Relaxed structures from a DFT study of one Ne atom in organosilicate glass (SiCOH) with CH2 as a quarter of its bridges (modelled as Si32C16O48H32)

They can include metastable forms, forms that only their symmetry keeps from distorting, and reference structures, such as a clean host or a free molecule. Many lattices were held, and may come from another functional. Learned potentials proposed many of the starting structures, and made any amorphous part.

A cell of the film with one added Ne (16 C, 32 H, 1 Ne, 48 O and 32 Si atoms), relaxed in r2SCAN+rVV10:
129
Lattice="12.08 0.0068 0.0927 0.0092 11.5785 -0.2185 0.0942 -0.2168 11.8765" pbc="T T T"
O 8.806 7.13 0.039
O 8.529 0.616 0.191
O 2.384 2.034 0.389
H 10.282 3.941 0.35
H 1.283 9.534 0.399
C 6.635 5.421 0.463
Si 8.492 5.627 0.66
O 11.205 7.989 0.72
H 3.864 6.68 0.756
Si 3.258 0.82 1.023
Si 1.515 3.269 0.99
O 4.727 1.342 1.395
C 1.46 9.309 1.448
H 2.489 8.943 1.539
Si 11.401 1.45 1.681
O 7.147 2.215 1.728
Si 8.266 1.017 1.752
O 1.08 6.526 1.835
C 4.011 6.452 1.823
Si 0.264 7.953 1.812
O 0.317 2.693 1.912
O 2.422 4.208 1.901
H 6.856 10.66 1.902
Si 5.546 5.384 1.982
O 11.99 0.053 2.261
O 5.177 3.823 2.316
H 4.237 7.408 2.315
O 2.549 0.27 2.375
Si 5.654 2.279 2.377
Si 2.409 5.742 2.401
C 9.106 5.775 2.431
H 9.673 6.714 2.428
Si 1.279 10.864 2.4
C 9.791 1.766 2.479
H 9.618 2.848 2.498
C 7.602 11.173 2.531
H 9.84 4.996 2.675
H 8.398 10.44 2.722
O 6.369 5.998 3.266
H 9.889 1.455 3.529
H 10.686 8.901 3.472
C 11.576 8.263 3.578
Si 7.892 5.846 3.831
O 2.279 5.605 4.018
H 11.253 7.322 4.041
O 1.165 10.548 3.994
C 5.67 1.585 4.09
H 4.812 10.189 4.149
Si 6.749 0.067 4.354
H 4.645 1.365 4.418
O 8.041 4.403 4.617
O 2.102 8.166 4.578
Si 0.734 9.095 4.607
H 6.232 9.268 4.595
H 7.931 8.178 4.679
H 6.034 2.382 4.753
C 5.719 10.22 4.778
C 8.179 7.194 5.093
Si 2.206 6.666 5.211
H 9.266 7.223 5.285
O 7.966 0.367 5.45
O 0.877 6.458 6.125
O 3.507 6.493 6.134
H 0.55 1.831 6.249
Si 8.341 4.121 6.181
H 0.805 3.569 6.447
O 9.953 4.005 6.428
C 0.161 9.228 6.357
H 11.227 9.652 6.488
Si 5.077 10.222 6.504
O 7.668 2.711 6.615
Si 8.348 1.24 6.751
Si 7.468 6.894 6.797
O 4.057 8.979 6.77
O 9.955 1.45 6.928
C 0.421 2.669 6.947
O 5.875 7.118 6.947
H 0.828 9.919 6.891
O 4.257 0.034 6.981
O 7.697 5.298 7.062
Si 4.329 7.428 7.159
Si 0.25 7.561 7.164
Si 10.694 2.865 7.345
O 10.88 6.987 7.633
H 8.549 8.896 7.683
O 6.214 10.126 7.689
O 7.847 0.556 8.108
C 8.29 7.917 8.102
O 2.893 1.82 8.268
O 1.227 7.674 8.448
Si 3.858 0.548 8.48
Si 1.401 2.414 8.492
O 3.812 7.138 8.674
Si 6.79 11.251 8.732
Si 9.756 7.097 8.801
O 10.356 3.213 8.919
Ne 5.242 4.435 8.912
H 7.554 8.098 8.894
H 10.604 10.375 9.024
O 3.019 10.919 8.961
O 1.663 3.885 9.131
H 9.954 0.429 9.204
H 5.783 1.838 9.323
O 9.287 5.617 9.273
C 5.406 0.818 9.472
O 0.582 1.429 9.495
Si 2.431 7.42 9.486
C 10.379 11.244 9.655
O 7.627 10.523 9.928
Si 10.204 4.471 9.958
O 10.467 7.885 10.045
O 11.653 5.219 10.111
Si 1.106 4.821 10.316
O 2.042 6.149 10.427
O 2.637 8.746 10.398
Si 2.502 10.362 10.379
H 5.184 0.713 10.54
Si 11.921 0.374 10.571
O 0.946 10.772 10.595
Si 8.996 10.788 10.811
H 8.856 3.169 11.541
C 9.521 4.041 11.615
Si 10.039 8.012 11.607
O 3.418 10.995 11.57
O 1.062 3.955 11.664
H 6.421 6.045 11.702
O 9.391 9.499 11.743
H 6.522 4.295 11.76
O 11.498 1.143 11.934

A cell of the film with one added Ne (16 C, 32 H, 1 Ne, 48 O and 32 Si atoms), relaxed in r2SCAN+rVV10:
129
Lattice="12.08 0.0068 0.0927 0.0092 11.5785 -0.2185 0.0942 -0.2168 11.8765" pbc="T T T"
O 8.801 7.132 0.038
O 8.528 0.618 0.19
O 2.384 2.034 0.386
H 10.283 3.944 0.35
H 1.279 9.534 0.395
C 6.636 5.416 0.465
Si 8.492 5.627 0.66
O 11.201 7.988 0.72
H 3.866 6.677 0.753
Si 3.258 0.821 1.022
Si 1.515 3.269 0.989
O 4.726 1.344 1.395
C 1.458 9.309 1.444
H 2.488 8.942 1.532
Si 11.4 1.449 1.679
O 7.146 2.215 1.729
Si 8.265 1.016 1.752
O 1.08 6.526 1.833
C 4.011 6.453 1.821
Si 0.262 7.953 1.81
O 0.318 2.692 1.911
O 2.422 4.208 1.899
H 6.854 10.658 1.898
Si 5.546 5.384 1.984
O 11.989 0.052 2.259
O 5.178 3.824 2.321
H 4.237 7.41 2.311
O 2.548 0.269 2.373
Si 5.653 2.279 2.379
Si 2.409 5.742 2.398
C 9.107 5.778 2.43
H 9.673 6.717 2.426
Si 1.278 10.863 2.397
C 9.791 1.765 2.479
H 9.617 2.847 2.498
C 7.6 11.171 2.528
H 9.841 4.999 2.675
H 8.396 10.438 2.718
O 6.369 6.002 3.267
H 9.89 1.454 3.529
H 10.686 8.901 3.471
C 11.576 8.263 3.576
Si 7.894 5.848 3.83
O 2.278 5.605 4.016
H 11.253 7.321 4.04
O 1.164 10.548 3.991
C 5.668 1.581 4.091
H 4.813 10.185 4.149
Si 6.748 0.064 4.353
H 4.643 1.361 4.418
O 8.042 4.405 4.616
O 2.101 8.166 4.576
Si 0.734 9.095 4.605
H 6.232 9.264 4.597
H 7.936 8.18 4.68
H 6.032 2.377 4.755
C 5.719 10.217 4.779
C 8.182 7.195 5.093
Si 2.205 6.666 5.209
H 9.269 7.221 5.285
O 7.967 0.366 5.445
O 0.876 6.458 6.122
O 3.506 6.494 6.133
H 0.548 1.834 6.246
Si 8.34 4.122 6.18
H 0.803 3.571 6.447
O 9.951 4.008 6.43
C 0.162 9.229 6.355
H 11.228 9.653 6.487
Si 5.075 10.221 6.504
O 7.667 2.71 6.61
Si 8.348 1.24 6.747
Si 7.469 6.895 6.795
O 4.054 8.979 6.772
O 9.954 1.452 6.926
C 0.42 2.671 6.945
O 5.875 7.123 6.94
H 0.829 9.92 6.889
O 4.256 0.034 6.979
O 7.692 5.297 7.061
Si 4.328 7.428 7.157
Si 0.251 7.561 7.162
Si 10.692 2.866 7.344
O 10.88 6.989 7.634
H 8.544 8.897 7.686
O 6.21 10.125 7.692
O 7.846 0.554 8.102
C 8.289 7.916 8.104
O 2.89 1.819 8.265
O 1.232 7.672 8.445
Si 3.856 0.549 8.477
Si 1.398 2.414 8.49
O 3.816 7.132 8.674
Si 6.789 11.253 8.73
Si 9.756 7.098 8.801
O 10.356 3.213 8.919
H 7.552 8.095 8.896
H 10.602 10.372 9.025
O 3.021 10.919 8.96
O 1.661 3.884 9.131
H 9.954 0.427 9.202
H 5.781 1.843 9.309
O 9.287 5.617 9.271
C 5.405 0.823 9.467
O 0.581 1.428 9.493
Si 2.434 7.418 9.485
C 10.378 11.243 9.655
O 7.626 10.527 9.927
Si 10.204 4.472 9.958
O 10.465 7.886 10.046
O 11.653 5.221 10.11
Si 1.105 4.821 10.316
O 2.042 6.149 10.427
O 2.638 8.745 10.395
Si 2.503 10.361 10.377
H 5.186 0.727 10.536
Si 11.921 0.373 10.569
O 0.947 10.772 10.594
Si 8.995 10.79 10.811
H 8.858 3.17 11.542
C 9.522 4.043 11.615
Si 10.035 8.012 11.607
Ne 5.698 8.697 11.558
O 3.419 10.996 11.569
O 1.061 3.955 11.663
H 6.419 6.034 11.699
O 9.387 9.499 11.743
H 6.527 4.284 11.769
O 11.498 1.143 11.933

A cell of the film with one added Ne (16 C, 32 H, 1 Ne, 48 O and 32 Si atoms), relaxed in r2SCAN+rVV10:
129
Lattice="12.08 0.0068 0.0927 0.0092 11.5785 -0.2185 0.0942 -0.2168 11.8765" pbc="T T T"
O 8.808 7.131 0.041
O 8.529 0.617 0.193
O 2.368 2.021 0.398
H 10.297 3.949 0.351
H 1.273 9.543 0.398
C 6.648 5.406 0.464
Si 8.501 5.627 0.664
H 3.865 6.661 0.736
O 11.204 7.993 0.72
Si 3.258 0.816 1.025
Si 1.511 3.269 0.989
O 4.726 1.348 1.387
C 1.457 9.312 1.445
H 2.488 8.946 1.526
Si 11.399 1.453 1.679
O 7.147 2.215 1.73
Si 8.265 1.016 1.755
C 4.014 6.448 1.806
O 1.083 6.527 1.829
Si 0.265 7.953 1.809
O 0.304 2.707 1.907
O 2.42 4.205 1.9
H 6.855 10.657 1.902
Si 5.55 5.382 1.977
O 12 0.063 2.262
O 5.176 3.824 2.316
H 4.24 7.41 2.285
O 2.562 0.259 2.381
Si 5.652 2.279 2.375
Si 2.412 5.742 2.393
C 9.111 5.778 2.436
H 9.676 6.718 2.434
Si 1.283 10.865 2.401
C 9.79 1.763 2.481
H 9.616 2.846 2.501
C 7.599 11.172 2.531
H 9.845 5 2.683
H 8.396 10.44 2.724
O 6.369 6.001 3.262
H 9.89 1.452 3.531
H 10.687 8.896 3.471
C 11.579 8.26 3.576
Si 7.891 5.848 3.83
O 2.286 5.612 4.011
H 11.258 7.318 4.04
O 1.163 10.549 3.994
C 5.664 1.584 4.088
H 4.806 10.19 4.15
Si 6.744 0.066 4.354
H 4.639 1.364 4.416
O 8.037 4.406 4.619
O 2.105 8.172 4.578
Si 0.733 9.095 4.606
H 6.226 9.268 4.596
H 7.926 8.179 4.681
H 6.028 2.381 4.75
C 5.713 10.221 4.778
C 8.177 7.195 5.093
Si 2.209 6.67 5.206
H 9.265 7.225 5.281
O 7.96 0.366 5.45
O 0.88 6.459 6.12
O 3.509 6.497 6.131
H 0.538 1.822 6.247
Si 8.335 4.123 6.183
H 0.803 3.56 6.434
O 9.946 4.01 6.431
C 0.159 9.227 6.355
H 11.223 9.648 6.484
Si 5.072 10.227 6.504
O 7.663 2.711 6.613
Si 8.345 1.241 6.749
Si 7.468 6.896 6.797
O 4.053 8.984 6.772
O 9.951 1.454 6.925
C 0.416 2.665 6.94
O 5.876 7.13 6.943
H 0.823 9.92 6.891
O 4.252 0.04 6.978
O 7.685 5.297 7.065
Si 4.329 7.433 7.156
Si 0.252 7.559 7.16
Si 10.69 2.868 7.343
O 10.883 6.984 7.634
H 8.551 8.897 7.681
O 6.208 10.133 7.691
O 7.849 0.557 8.108
C 8.293 7.918 8.102
O 2.886 1.825 8.268
O 1.232 7.675 8.442
Si 3.855 0.556 8.477
Si 1.393 2.416 8.486
O 3.816 7.137 8.672
Si 6.786 11.259 8.732
Si 9.759 7.097 8.8
O 10.359 3.216 8.919
H 7.558 8.1 8.894
H 10.598 10.376 9.021
O 3.023 10.923 8.961
O 1.647 3.892 9.117
H 9.952 0.432 9.204
H 5.784 1.854 9.292
O 9.287 5.618 9.273
C 5.405 0.837 9.462
O 0.577 1.431 9.493
Si 2.434 7.421 9.482
C 10.375 11.245 9.654
O 7.617 10.531 9.932
Si 10.205 4.473 9.96
O 10.468 7.886 10.044
O 11.652 5.226 10.116
Si 1.105 4.824 10.311
O 2.043 6.15 10.422
O 2.638 8.747 10.393
Si 2.504 10.364 10.377
H 5.187 0.752 10.532
Si 11.919 0.374 10.569
O 0.947 10.774 10.592
Ne 4.175 3.846 10.835
Si 8.992 10.791 10.81
H 8.87 3.168 11.553
C 9.531 4.042 11.619
Si 10.038 8.013 11.606
O 3.422 10.994 11.568
O 1.073 3.952 11.655
H 6.427 6.009 11.68
O 9.386 9.499 11.74
H 6.555 4.263 11.784
O 11.495 1.141 11.933

A cell of the film with one added Ne (16 C, 32 H, 1 Ne, 48 O and 32 Si atoms), relaxed in r2SCAN+rVV10:
129
Lattice="12.08 0.0068 0.0927 0.0092 11.5785 -0.2185 0.0942 -0.2168 11.8765" pbc="T T T"
O 8.814 7.106 0.041
O 8.537 0.593 0.189
O 2.399 2.011 0.387
H 10.288 3.919 0.355
H 1.337 9.479 0.4
C 6.641 5.399 0.47
Si 8.499 5.603 0.664
O 11.212 7.971 0.72
H 3.874 6.654 0.759
Si 3.268 0.793 1.022
Si 1.526 3.243 0.989
O 4.736 1.311 1.401
C 1.476 9.274 1.459
H 2.5 8.904 1.589
Si 11.41 1.423 1.675
O 7.156 2.188 1.728
Si 8.277 0.992 1.751
C 4.017 6.426 1.827
O 1.083 6.497 1.83
Si 0.269 7.926 1.812
O 0.331 2.662 1.911
O 2.43 4.184 1.9
H 6.874 10.628 1.902
Si 5.552 5.355 1.989
O 11.995 0.022 2.248
O 5.184 3.793 2.321
H 4.246 7.381 2.32
O 2.553 0.241 2.369
Si 5.664 2.249 2.381
Si 2.412 5.717 2.399
C 9.112 5.755 2.435
H 9.674 6.697 2.431
Si 1.283 10.836 2.394
C 9.802 1.742 2.476
H 9.63 2.825 2.493
C 7.619 11.145 2.53
H 9.85 4.979 2.679
H 8.419 10.415 2.719
O 6.374 5.971 3.273
H 9.902 1.433 3.526
H 10.688 8.868 3.471
C 11.58 8.235 3.578
Si 7.899 5.821 3.834
O 2.277 5.585 4.016
H 11.262 7.292 4.043
O 1.162 10.526 3.989
C 5.692 1.557 4.094
H 4.819 10.173 4.146
Si 6.766 0.036 4.354
H 4.672 1.34 4.436
Ne 2.432 2.535 4.412
O 8.051 4.377 4.619
O 2.105 8.147 4.579
Si 0.734 9.073 4.606
H 6.231 9.238 4.586
H 6.067 2.355 4.75
H 7.934 8.152 4.686
C 5.727 10.194 4.774
C 8.185 7.167 5.097
Si 2.209 6.645 5.209
H 9.272 7.198 5.287
O 7.981 0.331 5.453
O 0.882 6.437 6.125
O 3.512 6.471 6.128
Si 8.347 4.093 6.183
H 0.549 1.809 6.252
H 0.806 3.546 6.447
O 9.958 3.981 6.434
C 0.16 9.207 6.356
H 11.225 9.627 6.485
Si 5.085 10.196 6.5
O 7.676 2.68 6.609
Si 8.359 1.211 6.751
Si 7.474 6.866 6.8
O 4.066 8.954 6.771
O 9.964 1.425 6.931
C 0.424 2.647 6.949
O 5.88 7.091 6.946
H 0.824 9.9 6.89
O 4.263 0.008 6.976
O 7.698 5.267 7.064
Si 4.334 7.402 7.156
Si 0.254 7.539 7.163
Si 10.698 2.84 7.35
O 10.885 6.963 7.635
H 8.549 8.869 7.686
O 6.223 10.103 7.686
O 7.856 0.532 8.11
C 8.294 7.889 8.106
O 2.897 1.793 8.259
O 1.232 7.655 8.446
Si 3.862 0.523 8.473
Si 1.407 2.388 8.49
O 3.816 7.107 8.67
Si 6.796 11.227 8.73
Si 9.762 7.071 8.803
O 10.358 3.185 8.924
H 7.558 8.069 8.898
H 10.613 10.34 9.029
O 3.024 10.895 8.957
O 1.67 3.858 9.133
H 9.964 0.394 9.197
H 5.786 1.816 9.314
O 9.293 5.591 9.275
C 5.41 0.795 9.466
O 0.589 1.399 9.491
Si 2.436 7.395 9.483
C 10.387 11.214 9.654
O 7.63 10.5 9.93
Si 10.208 4.445 9.962
O 10.473 7.86 10.046
O 11.659 5.191 10.111
Si 1.112 4.795 10.316
O 2.044 6.126 10.424
O 2.647 8.721 10.394
Si 2.51 10.338 10.376
H 5.188 0.694 10.534
Si 11.928 0.346 10.568
O 0.955 10.747 10.598
Si 9.002 10.764 10.809
H 8.862 3.145 11.547
C 9.526 4.017 11.62
Si 10.044 7.988 11.607
O 3.43 10.971 11.565
O 1.07 3.929 11.664
H 6.427 6.029 11.718
O 9.394 9.474 11.742
H 6.527 4.278 11.759
O 11.504 1.122 11.928

A cell of the film with one added Ne (16 C, 32 H, 1 Ne, 48 O and 32 Si atoms), relaxed in r2SCAN+rVV10:
129
Lattice="12.08 0.0068 0.0927 0.0092 11.5785 -0.2185 0.0942 -0.2168 11.8765" pbc="T T T"
O 9.27 9.731 -0.095
O 11.388 1.369 0.091
O 8.784 7.145 0.077
O 8.508 0.633 0.225
O 2.367 2.052 0.423
H 10.271 3.961 0.385
H 1.254 9.556 0.431
C 6.62 5.428 0.5
Si 8.476 5.64 0.696
H 3.849 6.69 0.787
O 11.18 8.007 0.761
Si 1.496 3.285 1.024
Si 3.242 0.837 1.056
O 4.712 1.358 1.428
C 1.44 9.326 1.478
H 2.47 8.959 1.558
Si 11.383 1.462 1.714
Si 8.248 1.032 1.788
O 7.13 2.232 1.766
Si 0.245 7.971 1.848
O 0.298 2.709 1.944
O 2.402 4.224 1.936
O 1.062 6.544 1.869
C 3.994 6.467 1.855
H 6.834 10.677 1.934
Si 5.53 5.399 2.019
O 11.974 0.068 2.297
H 4.221 7.425 2.343
O 2.534 0.285 2.408
Si 5.636 2.294 2.414
O 5.16 3.839 2.358
Si 2.391 5.759 2.434
Si 1.264 10.88 2.434
C 9.774 1.778 2.513
H 9.602 2.861 2.533
C 9.091 5.788 2.467
H 9.66 6.726 2.464
C 7.581 11.187 2.563
H 9.823 5.007 2.712
H 8.377 10.452 2.751
O 6.353 6.018 3.3
H 10.671 8.919 3.511
H 9.873 1.467 3.563
C 11.561 8.282 3.616
Si 7.876 5.862 3.866
O 1.151 10.565 4.027
C 5.648 1.596 4.126
O 2.26 5.623 4.051
H 11.239 7.34 4.08
H 4.795 10.199 4.184
Si 6.729 0.079 4.388
H 4.623 1.374 4.451
O 2.088 8.184 4.615
Si 0.721 9.113 4.643
H 6.216 9.279 4.629
O 8.021 4.418 4.652
H 7.921 8.193 4.718
H 6.011 2.392 4.791
C 5.702 10.231 4.813
C 8.166 7.208 5.13
Si 2.19 6.682 5.245
H 9.254 7.232 5.32
O 7.946 0.379 5.484
Si 8.322 4.135 6.216
O 0.861 6.478 6.16
O 3.491 6.507 6.167
H 0.531 1.85 6.28
C 0.15 9.249 6.393
H 0.786 3.587 6.484
O 9.934 4.022 6.464
H 11.217 9.675 6.525
Si 5.059 10.234 6.538
O 7.649 2.724 6.647
Si 8.331 1.253 6.784
Si 7.454 6.909 6.832
O 4.039 8.992 6.808
H 0.819 9.939 6.926
O 4.239 0.046 7.013
O 9.938 1.465 6.96
C 0.402 2.686 6.98
O 5.86 7.137 6.976
O 7.677 5.311 7.098
Si 4.314 7.441 7.192
Si 0.237 7.581 7.2
Si 10.675 2.879 7.378
O 10.866 7.01 7.672
H 8.527 8.912 7.721
O 6.196 10.14 7.725
O 7.831 0.57 8.142
C 8.273 7.931 8.14
O 2.871 1.828 8.298
Si 3.839 0.56 8.511
Si 1.381 2.425 8.524
O 1.215 7.693 8.483
O 3.8 7.146 8.709
Si 9.741 7.115 8.838
Si 6.772 11.268 8.765
H 7.536 8.109 8.932
O 10.336 3.226 8.952
O 3.004 10.929 8.993
H 10.581 10.384 9.059
H 9.935 0.44 9.239
O 1.647 3.894 9.167
H 5.761 1.856 9.346
O 9.272 5.633 9.306
C 5.386 0.836 9.502
O 0.561 1.438 9.526
Si 2.419 7.433 9.52
C 10.359 11.255 9.69
Si 10.188 4.486 9.991
O 7.606 10.54 9.963
O 11.639 5.232 10.138
O 10.448 7.901 10.085
Si 1.09 4.834 10.349
O 2.628 8.758 10.434
Si 2.487 10.374 10.412
O 2.026 6.162 10.46
Si 11.903 0.383 10.603
H 5.166 0.737 10.57
O 0.929 10.781 10.624
Si 8.975 10.804 10.847
H 8.847 3.183 11.578
C 9.509 4.058 11.649
Si 10.016 8.028 11.646
O 3.4 11.013 11.602
O 1.044 3.972 11.699
H 6.404 6.045 11.732
Ne 5.661 8.731 11.727
H 6.511 4.296 11.806

A cell of the film with one added Ne (16 C, 32 H, 1 Ne, 48 O and 32 Si atoms), relaxed in r2SCAN+rVV10:
129
Lattice="11.8382 0.1619 0.2626 0.1612 11.999 0.07 0.2624 0.0721 12.0268" pbc="T T T"
C 9.436 9.144 0.282
O 8.131 4.066 0.479
O 4.801 1.445 0.812
H 9.841 10.046 0.763
H 1.389 0.943 0.866
H 7.382 11.539 0.946
O 8.371 6.616 0.95
O 2.386 9.825 0.981
H 4.13 3.864 1.378
Si 5.903 9.693 1.543
Si 8.54 8.116 1.582
H 7.306 2.476 1.728
Si 8.082 5.18 1.662
C 6.701 11.345 1.783
O 7.045 8.624 1.975
Si 5.617 0.89 2.125
H 1.121 4.857 2.129
O 6.626 5.116 2.364
C 4.097 4.063 2.456
H 10.324 4.815 2.483
H 2.49 7.37 2.473
O 4.595 9.517 2.483
Si 2.977 9.674 2.477
C 6.704 2.279 2.622
H 3.931 5.15 2.56
H 7.359 11.179 2.651
H 0.267 3.458 2.799
O 2.347 1.703 2.891
C 1.048 4.199 3.004
C 9.357 4.965 2.986
H 1.105 8.29 3.046
H 10.548 8.339 2.97
Si 5.836 3.862 3.121
C 9.509 8.048 3.181
C 2.193 8.178 3.159
Si 2.644 3.282 3.274
O 2.568 11.04 3.251
O 4.615 0.533 3.379
H 7.397 1.977 3.412
H 9.175 4.057 3.577
Si 3.019 0.443 3.7
H 9.11 8.825 3.847
Si 9.65 6.433 4.114
Si 0.634 5.17 4.512
O 11.207 6.333 4.609
Ne 6.716 10.165 4.781
O 3.022 3.298 4.87
O 1.921 6.065 4.92
Si 2.472 7.583 4.863
C 6.041 4.106 4.971
H 7.011 4.628 5.04
H 6.907 0.769 5.104
H 5.291 4.839 5.31
O 4.047 7.544 5.265
C 2.654 0.592 5.486
O 8.702 6.393 5.456
H 1.574 0.428 5.605
H 8.255 1.792 5.617
O 0.328 4.136 5.734
C 7.293 1.367 5.94
O 1.693 8.535 5.912
H 9.048 10.727 5.869
Si 3.123 2.247 6.113
O 6.498 7.598 6.148
H 3.313 11.784 6.096
Si 6.137 2.784 6.285
Si 4.97 7.951 6.518
O 4.644 2.237 6.666
Si 7.899 7.019 6.716
O 4.78 9.522 6.844
C 9.164 11.004 6.927
H 10.047 11.665 6.954
O 2.106 2.826 7.248
Si 0.976 3.982 7.204
Si 7.601 0.157 7.311
Si 0.923 8.912 7.27
O 11.175 9.027 7.25
O 8.708 8.23 7.402
O 6.754 3.445 7.644
O 1.657 5.379 7.677
O 1.332 10.437 7.666
O 6.34 11.415 7.65
O 4.524 7.15 7.844
Si 9.7 9.451 7.783
O 7.598 5.918 7.866
Si 5.076 10.538 8.075
O 3.741 11.411 8.33
O 1.317 7.859 8.447
O 11.614 3.8 8.498
Si 6.886 4.683 8.646
O 8.034 0.886 8.711
Si 2.203 11.157 8.842
Si 1.586 6.342 8.984
O 1.466 0.633 9.165
O 5.398 5.084 9.171
Si 4.571 6.464 9.302
H 3.897 2.248 9.41
O 9.83 9.612 9.406
O 5.39 9.748 9.437
O 3.029 6.255 9.754
O 7.759 4.261 9.929
Si 11.648 4.092 10.103
H 11.174 6.46 10.183
H 2.768 9.183 10.192
Si 7.675 0.714 10.273
C 2.131 10.067 10.31
C 12.091 5.882 10.377
O 5.332 7.366 10.409
O 7.611 8.758 10.409
H 1.099 9.708 10.42
O 6.081 0.728 10.502
Si 1.802 1.585 10.483
C 3.581 2.147 10.458
O 0.892 2.933 10.503
Si 6.006 8.822 10.595
O 10.208 3.742 10.71
Si 8.879 9.731 10.725
H 3.637 3.151 10.897
O 8.415 11.29 10.879
Si 8.659 3.527 11.044
O 8.339 1.935 11.106
H 0.523 5.895 11.163
Si 4.711 0.994 11.335
O 4.143 11.555 11.593
Si 2.624 10.986 11.807
H 0.341 0.27 11.949
C 1.414 0.502 11.951
H 10.575 8.6 12.052
O 5.701 9.398 12.057

A cell of the film with one added Ne (16 C, 32 H, 1 Ne, 48 O and 32 Si atoms), relaxed in r2SCAN+rVV10:
129
Lattice="11.8382 0.1619 0.2626 0.1612 11.999 0.07 0.2624 0.0721 12.0268" pbc="T T T"
O 8.074 4.061 0.467
H 9.889 10.004 0.723
O 4.819 1.425 0.813
H 1.432 0.95 0.897
O 8.356 6.606 0.927
O 2.423 9.821 0.977
H 7.459 11.532 1.052
H 4.135 3.865 1.399
Si 8.556 8.105 1.552
Si 5.929 9.697 1.554
H 7.303 2.487 1.739
Si 8.07 5.176 1.652
C 6.719 11.343 1.84
O 7.072 8.625 1.972
Si 5.625 0.892 2.139
H 1.119 4.874 2.157
H 10.334 4.829 2.435
O 6.632 5.121 2.392
C 4.1 4.068 2.477
H 2.514 7.366 2.489
O 4.619 9.51 2.49
Si 3.001 9.673 2.479
C 6.706 2.285 2.635
H 3.936 5.155 2.576
H 0.265 3.473 2.822
H 7.309 11.162 2.755
O 2.347 1.712 2.897
H 10.602 8.26 2.881
C 1.049 4.211 3.029
C 9.371 4.96 2.95
H 1.127 8.291 3.049
Si 5.839 3.865 3.144
C 9.556 8.028 3.128
C 2.215 8.18 3.167
O 2.584 11.042 3.242
Si 2.642 3.289 3.29
O 4.615 0.547 3.39
H 7.404 1.982 3.421
H 9.208 4.045 3.537
Si 3.019 0.448 3.701
H 9.219 8.84 3.787
Si 9.65 6.426 4.085
Si 0.63 5.179 4.539
O 11.191 6.323 4.627
O 3.009 3.299 4.889
O 1.906 6.089 4.948
Si 2.483 7.597 4.877
C 6.041 4.095 4.997
H 6.901 0.76 5.098
H 7.019 4.601 5.071
H 5.301 4.837 5.34
O 4.058 7.541 5.283
O 8.666 6.402 5.4
C 2.626 0.589 5.483
H 1.543 0.434 5.576
H 8.245 1.779 5.632
O 0.328 4.15 5.766
C 7.281 1.35 5.943
O 1.714 8.571 5.917
H 8.684 10.485 5.858
Si 3.102 2.237 6.123
H 3.267 11.774 6.099
O 6.528 7.692 6.151
Si 6.12 2.757 6.299
Si 4.986 7.98 6.523
H 9.903 11.502 6.585
O 4.625 2.205 6.664
Si 7.896 7.007 6.691
O 4.744 9.545 6.849
C 9.026 10.884 6.827
Si 0.981 3.992 7.234
O 11.177 9.059 7.222
Ne 11.197 1.235 7.319
O 2.098 2.822 7.267
Si 0.92 8.938 7.265
Si 7.735 12.12 7.369
O 8.771 8.123 7.45
O 6.713 3.39 7.684
O 1.68 5.383 7.7
O 1.308 10.462 7.68
O 6.295 11.437 7.676
O 7.539 5.87 7.782
Si 9.687 9.422 7.758
O 4.581 7.16 7.85
Si 5.036 10.553 8.089
O 3.707 11.431 8.347
O 1.307 7.874 8.436
O 11.624 3.829 8.54
Si 6.869 4.664 8.635
O 8.071 0.822 8.693
Si 2.172 11.179 8.863
Si 1.599 6.367 8.991
O 1.446 0.654 9.2
O 5.398 5.083 9.194
Si 4.595 6.48 9.312
H 3.894 2.254 9.416
O 5.347 9.748 9.445
O 9.826 9.661 9.371
O 3.046 6.304 9.755
O 7.794 4.288 9.897
Si 11.666 4.122 10.144
H 11.199 6.486 10.221
H 2.726 9.191 10.194
Si 7.696 0.713 10.26
C 2.104 10.082 10.325
C 12.119 5.912 10.405
O 5.359 7.373 10.425
O 7.61 8.796 10.364
O 6.1 0.746 10.489
Si 1.808 1.602 10.514
C 3.591 2.155 10.468
O 0.901 2.953 10.546
H 1.068 9.739 10.451
Si 6.011 8.841 10.592
Si 8.887 9.75 10.702
O 10.223 3.796 10.761
H 3.659 3.16 10.905
O 8.429 11.304 10.912
Si 8.665 3.549 11.031
O 8.368 1.952 11.056
H 0.567 5.932 11.185
Si 4.728 0.994 11.328
O 4.156 11.555 11.565
Si 2.639 10.993 11.813
H 0.366 0.285 11.999
C 1.44 0.514 11.985
H 10.567 8.552 11.991
O 5.738 9.422 12.06
C 9.713 9.192 12.267
